Relaxed structures from a DFT study of SiMe3(OMe) adsorbed on bare θ-TaN(0001), ending in Ta

They can include metastable forms and reference structures, such as a clean host or a free molecule. Learned potentials proposed many of the starting structures, and made any amorphous part.

A slab (C4H12N36OSiTa48), relaxed in r2SCAN+rVV10 with the first 36 atoms held:
102
Lattice="10.1499 0 0 -5.0749 8.79 0 0 0 30" pbc="T T F"
Ta 0 0 5
Ta 5.075 0 5
Ta 2.537 1.465 5
Ta 7.612 1.465 5
Ta 0 2.93 5
Ta 5.075 2.93 5
Ta -2.537 4.395 5
Ta 2.537 4.395 5
Ta 0 5.86 5
Ta 5.075 5.86 5
Ta -2.537 7.325 5
Ta 2.537 7.325 5
N 3.383 0 6.44
N 8.458 0 6.44
N 0.846 1.465 6.44
N 5.921 1.465 6.44
N -1.692 2.93 6.44
N 3.383 2.93 6.44
N 0.846 4.395 6.44
N 5.921 4.395 6.44
N -1.692 5.86 6.44
N 3.383 5.86 6.44
N -4.229 7.325 6.44
N 0.846 7.325 6.44
Ta 0 0 7.88
Ta 5.075 0 7.88
Ta 2.537 1.465 7.88
Ta 7.612 1.465 7.88
Ta 0 2.93 7.88
Ta 5.075 2.93 7.88
Ta -2.537 4.395 7.88
Ta 2.537 4.395 7.88
Ta 0 5.86 7.88
Ta 5.075 5.86 7.88
Ta -2.537 7.325 7.88
Ta 2.537 7.325 7.88
N 0.845 1.463 9.321
N 5.921 1.465 9.321
N 3.383 2.93 9.32
N 8.457 2.93 9.322
N 0.845 4.395 9.321
N 5.919 4.398 9.325
N -1.694 5.861 9.324
N 3.387 5.86 9.325
N 0.845 7.324 9.321
N 5.92 7.321 9.328
N -1.694 8.786 9.322
N 3.383 8.789 9.322
Ta 2.536 1.462 10.763
Ta 7.612 1.466 10.765
Ta 0 2.931 10.764
Ta 5.073 2.932 10.766
Ta -2.54 4.399 10.771
Ta 2.541 4.395 10.766
Ta 0 5.862 10.767
Ta 5.077 5.858 10.787
Ta -2.54 7.322 10.778
Ta 2.541 7.326 10.767
Ta -5.074 8.787 10.77
Ta -0.001 8.788 10.763
N 8.459 0.002 12.173
N 0.843 1.465 12.173
N 5.916 1.464 12.166
N 3.38 2.923 12.167
N 8.456 2.932 12.171
N 0.848 4.395 12.169
N 5.916 4.396 12.194
N -1.692 5.864 12.187
N 3.39 5.859 12.192
N 0.85 7.325 12.171
N 5.919 7.316 12.206
N -1.696 8.783 12.181
Ta 5.08 0.01 13.63
Ta 10.132 0.021 13.63
Ta 2.546 1.476 13.627
Ta 7.606 1.469 13.645
Ta 0.002 2.933 13.639
Ta 5.082 2.895 13.632
Ta -2.516 4.36 13.636
Ta 2.511 4.388 13.632
Ta 0.014 5.85 13.64
Ta 2.513 7.327 13.633
Ta -2.524 7.334 13.694
Ta 5.055 5.858 13.761
H -2.195 6.57 15.815
H -3.02 8.229 15.753
O 4.989 5.771 16.028
H 3.059 5.023 16.135
C -2.749 7.355 16.389
H 4.363 3.844 16.522
C 4.024 4.875 16.635
H -2.02 7.741 17.108
H 4.491 8.622 17.125
Si 5.91 6.619 17.202
H 3.898 5.119 17.693
H 6.982 4.528 17.935
C 4.809 7.931 17.912
C 6.504 5.368 18.448
H 3.909 7.522 18.376
H -4.806 8.508 18.671
H 5.724 4.97 19.098
H -2.89 5.833 19.087

A slab (C4H12N36OSiTa48), relaxed in r2SCAN+rVV10 with the first 36 atoms held:
102
Lattice="10.1499 0 0 -5.0749 8.79 0 0 0 30" pbc="T T F"
Ta 0 0 5
Ta 5.075 0 5
Ta 2.537 1.465 5
Ta 7.612 1.465 5
Ta 0 2.93 5
Ta 5.075 2.93 5
Ta -2.537 4.395 5
Ta 2.537 4.395 5
Ta 0 5.86 5
Ta 5.075 5.86 5
Ta -2.537 7.325 5
Ta 2.537 7.325 5
N 3.383 0 6.44
N 8.458 0 6.44
N 0.846 1.465 6.44
N 5.921 1.465 6.44
N -1.692 2.93 6.44
N 3.383 2.93 6.44
N 0.846 4.395 6.44
N 5.921 4.395 6.44
N -1.692 5.86 6.44
N 3.383 5.86 6.44
N -4.229 7.325 6.44
N 0.846 7.325 6.44
Ta 0 0 7.88
Ta 5.075 0 7.88
Ta 2.537 1.465 7.88
Ta 7.612 1.465 7.88
Ta 0 2.93 7.88
Ta 5.075 2.93 7.88
Ta -2.537 4.395 7.88
Ta 2.537 4.395 7.88
Ta 0 5.86 7.88
Ta 5.075 5.86 7.88
Ta -2.537 7.325 7.88
Ta 2.537 7.325 7.88
N 8.456 0.002 9.322
N 0.845 1.465 9.321
N 5.923 1.465 9.323
N 3.383 2.93 9.321
N 8.455 2.93 9.328
N 0.845 4.394 9.322
N 5.924 4.394 9.325
N -1.694 5.855 9.325
N 3.383 5.859 9.321
N 0.845 7.324 9.321
N 5.921 7.324 9.32
N -1.692 8.789 9.321
Ta -0.001 0.003 10.765
Ta 5.076 -0.001 10.766
Ta 2.538 1.465 10.764
Ta 7.61 1.468 10.778
Ta -0.003 2.931 10.771
Ta 5.08 2.93 10.771
Ta 2.538 4.395 10.765
Ta 7.61 4.393 10.787
Ta -0.002 5.857 10.766
Ta 5.078 5.86 10.767
Ta -2.539 7.321 10.766
Ta 2.537 7.327 10.764
N 8.454 0.005 12.183
N 0.847 1.466 12.173
N 5.924 1.461 12.186
N 3.386 2.927 12.17
N 8.45 2.933 12.207
N 0.847 4.392 12.173
N 5.924 4.397 12.195
N -1.696 5.851 12.191
N 3.384 5.861 12.167
N 0.845 7.32 12.17
N 5.917 7.329 12.169
N -1.693 8.784 12.168
Ta 2.541 1.456 13.639
Ta 0.025 2.928 13.631
Ta 5.031 2.927 13.635
Ta 2.543 4.393 13.646
Ta 0.014 5.875 13.63
Ta 5.042 5.87 13.635
Ta -2.53 7.344 13.631
Ta 2.546 7.311 13.631
Ta -0.016 8.781 13.637
Ta 5.08 8.774 13.63
Ta 7.613 1.446 13.695
Ta -2.529 4.41 13.761
H 8.553 1.36 15.816
H 6.714 1.581 15.758
O -2.565 4.507 16.032
H -2.17 6.538 16.124
C 7.639 1.618 16.392
C -2.795 5.801 16.643
H 6.299 6.063 16.558
H 7.5 0.804 17.11
Si 7.793 3.273 17.206
H 0.096 3.402 17.164
H -2.494 5.78 17.694
C -0.669 3.504 17.941
H 5.442 3.474 17.904
C 6.4 3.44 18.431
H -0.537 4.482 18.408
H -0.478 2.742 18.701
H 6.385 2.559 19.078
H 6.467 4.319 19.073

A slab (C4H12N36OSiTa48), relaxed in r2SCAN+rVV10 with the first 36 atoms held:
102
Lattice="10.1499 0 0 -5.0749 8.79 0 0 0 30" pbc="T T F"
Ta 0 0 5
Ta 5.075 0 5
Ta 2.537 1.465 5
Ta 7.612 1.465 5
Ta 0 2.93 5
Ta 5.075 2.93 5
Ta -2.537 4.395 5
Ta 2.537 4.395 5
Ta 0 5.86 5
Ta 5.075 5.86 5
Ta -2.537 7.325 5
Ta 2.537 7.325 5
N 3.383 0 6.44
N 8.458 0 6.44
N 0.846 1.465 6.44
N 5.921 1.465 6.44
N -1.692 2.93 6.44
N 3.383 2.93 6.44
N 0.846 4.395 6.44
N 5.921 4.395 6.44
N -1.692 5.86 6.44
N 3.383 5.86 6.44
N -4.229 7.325 6.44
N 0.846 7.325 6.44
Ta 0 0 7.88
Ta 5.075 0 7.88
Ta 2.537 1.465 7.88
Ta 7.612 1.465 7.88
Ta 0 2.93 7.88
Ta 5.075 2.93 7.88
Ta -2.537 4.395 7.88
Ta 2.537 4.395 7.88
Ta 0 5.86 7.88
Ta 5.075 5.86 7.88
Ta -2.537 7.325 7.88
Ta 2.537 7.325 7.88
N 3.383 0 9.321
N 0.846 1.465 9.32
N 5.92 1.464 9.32
N -1.692 2.93 9.321
N 3.381 2.933 9.325
N 0.849 4.395 9.325
N 5.919 4.396 9.322
N -1.692 5.859 9.32
N 3.382 5.857 9.329
N 0.847 7.324 9.322
N 5.919 7.322 9.321
N 3.382 8.787 9.321
Ta 5.076 0.001 10.765
Ta 2.536 1.468 10.766
Ta 7.612 1.464 10.762
Ta 0.004 2.93 10.766
Ta 5.073 2.934 10.768
Ta -2.537 4.396 10.765
Ta 2.538 4.395 10.788
Ta 0.005 5.86 10.769
Ta 5.072 5.858 10.775
Ta -2.538 7.324 10.762
Ta 2.537 7.322 10.776
Ta 5.073 8.787 10.763
N 3.38 -0.001 12.164
N 0.843 1.459 12.167
N 5.918 1.469 12.169
N -1.69 2.927 12.164
N 3.379 2.933 12.192
N 0.851 4.393 12.192
N 5.923 4.397 12.181
N -1.687 5.86 12.169
N 3.38 5.854 12.213
N 0.847 7.328 12.181
N 5.92 7.32 12.178
N 3.379 8.787 12.178
Ta 0.007 0.012 13.622
Ta 5.056 0.007 13.641
Ta 2.545 1.432 13.635
Ta 7.619 1.471 13.633
Ta -0.031 2.92 13.635
Ta 5.097 2.899 13.633
Ta -2.521 4.382 13.641
Ta -0.036 5.863 13.633
Ta -2.535 7.334 13.632
Ta 5.095 5.864 13.67
Ta 2.531 7.344 13.67
Ta 2.537 4.393 13.759
H 5.533 6.293 15.803
H 2.684 7.929 15.814
O 2.536 4.377 15.993
H 2.399 2.339 16.334
H 0.845 3.231 16.335
C 1.893 3.257 16.647
H 5.569 4.721 16.676
C 5.108 5.709 16.656
H 1.311 7.166 16.688
C 2.397 7.266 16.667
Si 3.266 5.641 16.892
H 5.515 6.281 17.501
H 2.687 7.903 17.514
H 1.954 3.361 17.728
C 3.033 5.216 18.705
H 3.522 4.286 19.001
H 1.987 5.171 19.012
H 3.502 6.022 19.278

A slab (C4H12N36OSiTa48), relaxed in r2SCAN+rVV10 with the first 36 atoms held:
102
Lattice="10.1499 0 0 -5.0749 8.79 0 0 0 30" pbc="T T F"
Ta 0 0 5
Ta 5.075 0 5
Ta 2.537 1.465 5
Ta 7.612 1.465 5
Ta 0 2.93 5
Ta 5.075 2.93 5
Ta -2.537 4.395 5
Ta 2.537 4.395 5
Ta 0 5.86 5
Ta 5.075 5.86 5
Ta -2.537 7.325 5
Ta 2.537 7.325 5
N 3.383 0 6.44
N 8.458 0 6.44
N 0.846 1.465 6.44
N 5.921 1.465 6.44
N -1.692 2.93 6.44
N 3.383 2.93 6.44
N 0.846 4.395 6.44
N 5.921 4.395 6.44
N -1.692 5.86 6.44
N 3.383 5.86 6.44
N -4.229 7.325 6.44
N 0.846 7.325 6.44
Ta 0 0 7.88
Ta 5.075 0 7.88
Ta 2.537 1.465 7.88
Ta 7.612 1.465 7.88
Ta 0 2.93 7.88
Ta 5.075 2.93 7.88
Ta -2.537 4.395 7.88
Ta 2.537 4.395 7.88
Ta 0 5.86 7.88
Ta 5.075 5.86 7.88
Ta -2.537 7.325 7.88
Ta 2.537 7.325 7.88
N 0.846 1.463 9.318
N 5.92 1.464 9.319
N -1.694 2.932 9.322
N 3.383 2.929 9.32
N 0.843 4.397 9.322
N 5.924 4.395 9.322
N -1.692 5.859 9.329
N 3.383 5.859 9.319
N -4.226 7.324 9.323
N 0.843 7.321 9.323
N -1.694 8.785 9.323
N 3.382 8.789 9.321
Ta 2.538 1.462 10.763
Ta 7.611 1.466 10.763
Ta -0.002 2.934 10.763
Ta 5.078 2.93 10.764
Ta -2.537 4.396 10.781
Ta 2.537 4.397 10.763
Ta -0.003 5.86 10.781
Ta 5.081 5.86 10.767
Ta -2.537 7.323 10.784
Ta 2.535 7.322 10.765
Ta -5.072 8.789 10.764
Ta -0.003 8.785 10.766
N 0.843 1.467 12.161
N 5.918 1.459 12.17
N 3.384 2.929 12.162
N 8.455 2.928 12.183
N 0.847 4.395 12.184
N 5.922 4.392 12.185
N -1.694 5.86 12.22
N 3.389 5.858 12.17
N -4.223 7.326 12.187
N 0.846 7.321 12.185
N -1.697 8.784 12.186
N 3.38 8.786 12.163
Ta 5.089 0.03 13.624
Ta 10.121 0.013 13.636
Ta 7.623 1.441 13.631
Ta 2.538 1.492 13.634
Ta 0.02 2.89 13.619
Ta 5.052 2.932 13.636
Ta 2.552 4.372 13.634
Ta 5.036 5.863 13.627
Ta 2.546 7.339 13.638
Ta 7.62 4.38 13.7
Ta 0.009 5.846 13.702
Ta -2.546 7.338 13.745
H 7.185 3.481 15.493
H 1.005 5.739 15.489
O -2.506 7.224 15.894
C 7.533 4.17 16.332
C 0.232 5.791 16.327
Si -1.661 5.801 16.366
H 2.445 0.401 16.507
H -4.165 8.277 16.521
C -3.098 8.233 16.747
H -1.995 3.483 16.916
H 6.607 4.359 16.882
H 0.496 4.897 16.904
H 0.549 6.674 16.887
H -2.937 7.981 17.79
C -1.758 6.001 18.271
H -1.253 6.897 18.641
H -1.249 5.144 18.719
H -2.78 6 18.658

A slab (C4H12N36OSiTa48), relaxed in r2SCAN+rVV10 with the first 36 atoms held:
102
Lattice="10.1499 0 0 -5.0749 8.79 0 0 0 30" pbc="T T F"
Ta 0 0 5
Ta 5.075 0 5
Ta 2.537 1.465 5
Ta 7.612 1.465 5
Ta 0 2.93 5
Ta 5.075 2.93 5
Ta -2.537 4.395 5
Ta 2.537 4.395 5
Ta 0 5.86 5
Ta 5.075 5.86 5
Ta -2.537 7.325 5
Ta 2.537 7.325 5
N 3.383 0 6.44
N 8.458 0 6.44
N 0.846 1.465 6.44
N 5.921 1.465 6.44
N -1.692 2.93 6.44
N 3.383 2.93 6.44
N 0.846 4.395 6.44
N 5.921 4.395 6.44
N -1.692 5.86 6.44
N 3.383 5.86 6.44
N -4.229 7.325 6.44
N 0.846 7.325 6.44
Ta 0 0 7.88
Ta 5.075 0 7.88
Ta 2.537 1.465 7.88
Ta 7.612 1.465 7.88
Ta 0 2.93 7.88
Ta 5.075 2.93 7.88
Ta -2.537 4.395 7.88
Ta 2.537 4.395 7.88
Ta 0 5.86 7.88
Ta 5.075 5.86 7.88
Ta -2.537 7.325 7.88
Ta 2.537 7.325 7.88
N 8.457 0.003 9.328
N 0.846 1.463 9.321
N 5.921 1.465 9.333
N 3.389 2.928 9.323
N 8.454 2.926 9.326
N 0.844 4.392 9.318
N 5.917 4.393 9.325
N -1.694 5.858 9.321
N 3.383 5.86 9.318
N -4.23 7.326 9.322
N 0.844 7.327 9.322
N -1.687 8.789 9.323
Ta 0.002 0.002 10.77
Ta 5.078 0.002 10.78
Ta 2.546 1.464 10.764
Ta 7.608 1.464 10.791
Ta -0.002 2.928 10.762
Ta 5.077 2.928 10.785
Ta 2.539 4.395 10.756
Ta 7.607 4.391 10.767
Ta -0.005 5.86 10.757
Ta 5.071 5.861 10.765
Ta -2.536 7.324 10.763
Ta 2.534 7.327 10.761
N 0.859 1.469 12.17
N 5.91 1.467 12.233
N -1.688 2.938 12.188
N 3.391 2.936 12.186
N 0.85 4.404 12.161
N 5.91 4.402 12.195
N -1.7 5.85 12.174
N 3.373 5.857 12.16
N -4.224 7.326 12.177
N 0.831 7.321 12.179
N -1.681 8.784 12.188
N 3.394 8.767 12.202
Ta 2.532 1.465 13.619
Ta 0.023 2.952 13.62
Ta -2.537 4.421 13.633
Ta 2.513 4.397 13.617
Ta -0.005 5.822 13.622
Ta 5.08 5.878 13.635
Ta -2.548 7.324 13.632
Ta 2.51 7.264 13.638
Ta 7.624 1.441 13.68
Ta -0.019 8.745 13.703
Ta -5.041 8.775 13.652
Ta 5.046 2.984 13.756
H -0.817 1.639 14.648
C 3.414 8.455 15.149
H 2.836 7.583 15.607
H -0.498 8.093 15.721
Si 6.162 1.503 15.9
O 5.046 2.827 15.897
H 8.981 0.061 16.036
C 0.044 8.788 16.421
H 3.744 4.19 16.675
H 3.192 2.503 16.771
C 4.058 3.163 16.869
H 0.687 8.114 16.992
H 4.316 0.362 17.068
H 7.784 2.79 17.26
C 7.202 1.882 17.422
H 7.886 1.067 17.657
H 4.493 3.082 17.868
H 6.549 2.026 18.289

A slab (C4H12N36OSiTa48), relaxed in r2SCAN+rVV10 with the first 36 atoms held:
102
Lattice="10.1499 0 0 -5.0749 8.79 0 0 0 30" pbc="T T F"
Ta 0 0 5
Ta 5.075 0 5
Ta 2.537 1.465 5
Ta 7.612 1.465 5
Ta 0 2.93 5
Ta 5.075 2.93 5
Ta -2.537 4.395 5
Ta 2.537 4.395 5
Ta 0 5.86 5
Ta 5.075 5.86 5
Ta -2.537 7.325 5
Ta 2.537 7.325 5
N 3.383 0 6.44
N 8.458 0 6.44
N 0.846 1.465 6.44
N 5.921 1.465 6.44
N -1.692 2.93 6.44
N 3.383 2.93 6.44
N 0.846 4.395 6.44
N 5.921 4.395 6.44
N -1.692 5.86 6.44
N 3.383 5.86 6.44
N -4.229 7.325 6.44
N 0.846 7.325 6.44
Ta 0 0 7.88
Ta 5.075 0 7.88
Ta 2.537 1.465 7.88
Ta 7.612 1.465 7.88
Ta 0 2.93 7.88
Ta 5.075 2.93 7.88
Ta -2.537 4.395 7.88
Ta 2.537 4.395 7.88
Ta 0 5.86 7.88
Ta 5.075 5.86 7.88
Ta -2.537 7.325 7.88
Ta 2.537 7.325 7.88
N 8.454 0.001 9.322
N 0.844 1.464 9.319
N 5.92 1.469 9.326
N 3.385 2.93 9.324
N 8.455 2.928 9.325
N 0.848 4.392 9.321
N 5.92 4.393 9.328
N -1.691 5.857 9.32
N 3.384 5.859 9.326
N 0.848 7.324 9.32
N 5.92 7.322 9.32
N -1.692 8.789 9.32
Ta 5.077 0.004 10.764
Ta 2.54 1.464 10.762
Ta 7.608 1.467 10.776
Ta -0.002 2.926 10.765
Ta 5.074 2.933 10.783
Ta 2.539 4.392 10.771
Ta 7.612 4.393 10.775
Ta 0.004 5.857 10.76
Ta 5.077 5.858 10.775
Ta -2.536 7.323 10.76
Ta 2.537 7.328 10.77
Ta 5.072 8.789 10.76
N 8.455 0.006 12.178
N 0.848 1.46 12.169
N 5.914 1.473 12.204
N 3.384 2.92 12.191
N 8.46 2.913 12.199
N 0.848 4.383 12.171
N 5.916 4.38 12.198
N -1.675 5.875 12.174
N 3.38 5.866 12.207
N -4.225 7.331 12.166
N 0.843 7.324 12.168
N -1.692 8.789 12.174
Ta 0.013 0.007 13.613
Ta 2.505 1.449 13.628
Ta 0.027 2.937 13.641
Ta -2.527 4.396 13.636
Ta -0.004 5.862 13.62
Ta 5.08 5.865 13.649
Ta -2.538 7.324 13.629
Ta 2.521 7.341 13.648
Ta -0.015 8.764 13.62
Ta 7.629 1.455 13.701
Ta 5.041 2.883 13.741
Ta 2.515 4.375 13.668
H -3.366 5.86 14.679
C 3.355 5.768 15.103
H 2.834 4.866 15.589
H 7.895 0.569 15.693
Si 6.921 3.049 15.824
O 5.173 2.951 15.902
H 3.623 6.328 16.004
C 7.564 1.367 16.415
H 4.526 1.138 16.699
H 3.368 2.484 16.74
C 4.418 2.215 16.868
H 6.807 0.864 17.023
H 8.459 1.558 17.014
H 6.852 5.181 17.11
C 7.348 4.219 17.234
H -1.725 4.39 17.269
H 4.761 2.483 17.869
H 7.036 3.772 18.184

A slab (C4H12N36OSiTa48), relaxed in rev-vdW-DF2 with the first 36 atoms held:
102
Lattice="10.1844 0 0 -5.0922 8.8199 0 0 0 30.102" pbc="T T F"
Ta 0 0 5.017
Ta 5.092 0 5.017
Ta 2.546 1.47 5.017
Ta 7.638 1.47 5.017
Ta 0 2.94 5.017
Ta 5.092 2.94 5.017
Ta -2.546 4.41 5.017
Ta 2.546 4.41 5.017
Ta 0 5.88 5.017
Ta 5.092 5.88 5.017
Ta -2.546 7.35 5.017
Ta 2.546 7.35 5.017
N 3.394 0 6.462
N 8.487 0 6.462
N 0.849 1.47 6.462
N 5.941 1.47 6.462
N -1.698 2.94 6.462
N 3.395 2.94 6.462
N 0.849 4.41 6.462
N 5.941 4.41 6.462
N -1.698 5.88 6.462
N 3.394 5.88 6.462
N -4.243 7.35 6.462
N 0.849 7.35 6.462
Ta 0 0 7.907
Ta 5.092 0 7.907
Ta 2.546 1.47 7.907
Ta 7.638 1.47 7.907
Ta 0 2.94 7.907
Ta 5.092 2.94 7.907
Ta -2.546 4.41 7.907
Ta 2.546 4.41 7.907
Ta 0 5.88 7.907
Ta 5.092 5.88 7.907
Ta -2.546 7.35 7.907
Ta 2.546 7.35 7.907
N 0.849 1.469 9.352
N 5.94 1.469 9.354
N -1.698 2.94 9.353
N 3.394 2.939 9.353
N 0.847 4.412 9.354
N 5.941 4.41 9.353
N -1.697 5.883 9.359
N 3.394 5.88 9.353
N -4.24 7.349 9.357
N 0.847 7.348 9.355
N -1.699 8.816 9.357
N 3.395 8.819 9.353
Ta 2.545 1.468 10.803
Ta 7.638 1.47 10.801
Ta -0.001 2.942 10.801
Ta 5.092 2.94 10.802
Ta -2.545 4.413 10.806
Ta 2.545 4.411 10.801
Ta -0.002 5.882 10.812
Ta 5.095 5.88 10.803
Ta 2.545 7.349 10.803
Ta -2.544 7.35 10.821
Ta -5.089 8.819 10.803
Ta -0.002 8.817 10.806
N 0.847 1.472 12.211
N 5.94 1.468 12.213
N 3.392 2.938 12.209
N 8.485 2.939 12.214
N 0.843 4.415 12.225
N 5.941 4.407 12.215
N -1.699 5.889 12.247
N 3.397 5.878 12.213
N -4.233 7.347 12.234
N 0.847 7.343 12.227
N -1.703 8.813 12.235
N 3.397 8.817 12.211
Ta 5.108 0.027 13.675
Ta 10.16 0.003 13.677
Ta 2.55 1.495 13.676
Ta 7.641 1.464 13.683
Ta 0.005 2.927 13.673
Ta 5.089 2.935 13.688
Ta 2.551 4.397 13.677
Ta 7.627 4.392 13.67
Ta 0.013 5.871 13.728
Ta 5.071 5.875 13.675
Ta 2.557 7.352 13.681
Ta -2.559 7.35 13.797
H -0.408 4.978 15.886
H 0.324 6.683 15.881
O -2.659 7.415 16.089
H -4.626 8.098 16.157
C -0.186 5.889 16.492
H 1.728 0.508 16.584
C -3.668 8.276 16.684
H 7.085 4.523 17.156
H 0.568 5.581 17.236
Si -1.725 6.574 17.281
H -3.814 8.019 17.745
C -2.809 5.217 17.962
H -0.714 8.696 18.064
H 6.453 5.601 18.423
C -1.195 7.837 18.559
H -2.263 4.641 18.726
H -0.448 7.378 19.225
H -2.012 8.216 19.189

A slab (C4H12N36OSiTa48), relaxed in vdW-DF2 with the first 36 atoms held:
102
Lattice="10.427 0 0 -5.2135 9.03 0 0 0 30.819" pbc="T T F"
Ta 0 0 5.137
Ta 5.214 0 5.137
Ta 2.606 1.505 5.137
Ta 7.82 1.505 5.137
Ta 0 3.01 5.137
Ta 5.214 3.01 5.137
Ta -2.606 4.515 5.137
Ta 2.606 4.515 5.137
Ta 0 6.02 5.137
Ta 5.213 6.02 5.137
Ta -2.606 7.525 5.137
Ta 2.606 7.525 5.137
N 3.475 0 6.616
N 8.689 0 6.616
N 0.869 1.505 6.616
N 6.083 1.505 6.616
N -1.738 3.01 6.616
N 3.475 3.01 6.616
N 0.869 4.515 6.616
N 6.083 4.515 6.616
N -1.738 6.02 6.616
N 3.475 6.02 6.616
N -4.345 7.525 6.616
N 0.869 7.525 6.616
Ta 0 0 8.095
Ta 5.214 0 8.095
Ta 2.606 1.505 8.095
Ta 7.82 1.505 8.095
Ta 0 3.01 8.095
Ta 5.214 3.01 8.095
Ta -2.606 4.515 8.095
Ta 2.606 4.515 8.095
Ta 0 6.02 8.095
Ta 5.213 6.02 8.095
Ta -2.606 7.525 8.095
Ta 2.606 7.525 8.095
N 0.869 1.503 9.575
N 6.081 1.504 9.576
N -1.738 3.01 9.575
N 3.475 3.009 9.576
N 0.868 4.515 9.575
N 6.082 4.515 9.575
N -1.74 6.023 9.581
N 3.475 6.02 9.575
N -4.341 7.524 9.581
N 0.867 7.524 9.576
N -1.74 9.026 9.581
N 3.475 9.029 9.575
Ta 0.004 -0.001 11.063
Ta 2.606 1.502 11.064
Ta 7.82 1.505 11.059
Ta -0.001 3.011 11.059
Ta 5.213 3.009 11.061
Ta -2.608 4.518 11.064
Ta 2.606 4.515 11.058
Ta -0.002 6.023 11.064
Ta 5.217 6.02 11.063
Ta -2.607 7.525 11.086
Ta 2.607 7.525 11.06
Ta -0.002 9.028 11.065
N 0.867 1.507 12.496
N 6.081 1.501 12.497
N 3.472 3.006 12.493
N 8.686 3.01 12.495
N 0.865 4.516 12.497
N 6.081 4.511 12.498
N -1.743 6.027 12.526
N 3.476 6.017 12.494
N -4.338 7.521 12.521
N 0.87 7.522 12.499
N -1.743 9.021 12.524
N 3.479 9.028 12.494
Ta 5.226 0.018 14.013
Ta 10.395 0.004 14.008
Ta 2.614 1.53 14.01
Ta 7.822 1.502 14.016
Ta -0.002 3.008 14.011
Ta 5.211 3.004 14.023
Ta 2.604 4.509 14.012
Ta 7.823 4.493 14.008
Ta 0.01 6.004 14.016
Ta 5.186 6.011 14.007
Ta 2.609 7.52 14.016
Ta -2.604 7.519 14.156
H -4.703 8.375 16.494
O -2.767 7.589 16.641
H -0.116 5.502 16.671
H 1.735 0.475 17.161
H 0.386 7.127 17.193
C -3.836 8.476 17.152
H 7.42 4.465 17.382
C -0.201 6.249 17.468
Si -1.971 6.679 17.907
C 7.415 5.146 18.237
H -4.144 8.171 18.152
H 6.372 5.401 18.448
H 0.264 5.801 18.357
H -2.618 4.602 19.102
H -1.473 8.769 19.204
C -1.877 7.781 19.446
H -2.831 7.921 19.958
H -1.191 7.314 20.159

A slab (C4H12N36OSiTa48), relaxed in rev-vdW-DF2 with the first 36 atoms held:
102
Lattice="10.1844 0 0 -5.0922 8.8199 0 0 0 30.102" pbc="T T F"
Ta 0 0 5.017
Ta 5.092 0 5.017
Ta 2.546 1.47 5.017
Ta 7.638 1.47 5.017
Ta 0 2.94 5.017
Ta 5.092 2.94 5.017
Ta -2.546 4.41 5.017
Ta 2.546 4.41 5.017
Ta 0 5.88 5.017
Ta 5.092 5.88 5.017
Ta -2.546 7.35 5.017
Ta 2.546 7.35 5.017
N 3.394 0 6.462
N 8.487 0 6.462
N 0.849 1.47 6.462
N 5.941 1.47 6.462
N -1.698 2.94 6.462
N 3.395 2.94 6.462
N 0.849 4.41 6.462
N 5.941 4.41 6.462
N -1.698 5.88 6.462
N 3.394 5.88 6.462
N -4.243 7.35 6.462
N 0.849 7.35 6.462
Ta 0 0 7.907
Ta 5.092 0 7.907
Ta 2.546 1.47 7.907
Ta 7.638 1.47 7.907
Ta 0 2.94 7.907
Ta 5.092 2.94 7.907
Ta -2.546 4.41 7.907
Ta 2.546 4.41 7.907
Ta 0 5.88 7.907
Ta 5.092 5.88 7.907
Ta -2.546 7.35 7.907
Ta 2.546 7.35 7.907
N 8.483 0.002 9.353
N 0.847 1.47 9.352
N 5.941 1.474 9.357
N 3.396 2.94 9.356
N 8.484 2.939 9.357
N 0.851 4.407 9.352
N 5.94 4.408 9.359
N -1.697 5.878 9.352
N 3.396 5.879 9.357
N 0.85 7.35 9.352
N 5.94 7.347 9.352
N -1.697 8.819 9.352
Ta 5.094 0.004 10.801
Ta 2.548 1.469 10.799
Ta 7.634 1.473 10.812
Ta -0.002 2.937 10.802
Ta 5.091 2.942 10.817
Ta 2.548 4.407 10.807
Ta 7.638 4.409 10.811
Ta 0.004 5.878 10.797
Ta 5.094 5.877 10.81
Ta -2.544 7.348 10.797
Ta 2.546 7.353 10.805
Ta 5.089 8.819 10.798
N 8.483 0.009 12.219
N 0.85 1.467 12.21
N 5.934 1.478 12.245
N 3.397 2.931 12.232
N 8.487 2.923 12.24
N 0.853 4.4 12.212
N 5.934 4.393 12.24
N -1.681 5.895 12.216
N 3.392 5.886 12.246
N 0.846 7.349 12.208
N -4.24 7.355 12.208
N -1.699 8.818 12.216
Ta 0.011 0.013 13.658
Ta 2.517 1.455 13.672
Ta 7.655 1.464 13.74
Ta 0.027 2.946 13.685
Ta -2.539 4.41 13.68
Ta 2.527 4.394 13.709
Ta -0.006 5.882 13.665
Ta 5.095 5.884 13.69
Ta -2.55 7.347 13.673
Ta 2.528 7.369 13.687
Ta -0.013 8.793 13.665
Ta 5.062 2.89 13.779
H -3.383 5.879 14.74
C 3.359 5.808 15.15
H 2.85 4.888 15.636
H 7.912 0.583 15.775
O 5.191 2.975 15.945
Si 6.961 3.077 15.885
H 3.619 6.37 16.061
C 7.596 1.389 16.499
H 4.53 1.183 16.807
H 3.361 2.539 16.774
C 4.417 2.274 16.93
H 6.829 0.898 17.119
H 8.5 1.581 17.098
H 6.844 5.217 17.175
C 7.357 4.256 17.311
H -1.745 4.442 17.354
H 4.744 2.587 17.934
H 7.041 3.802 18.265
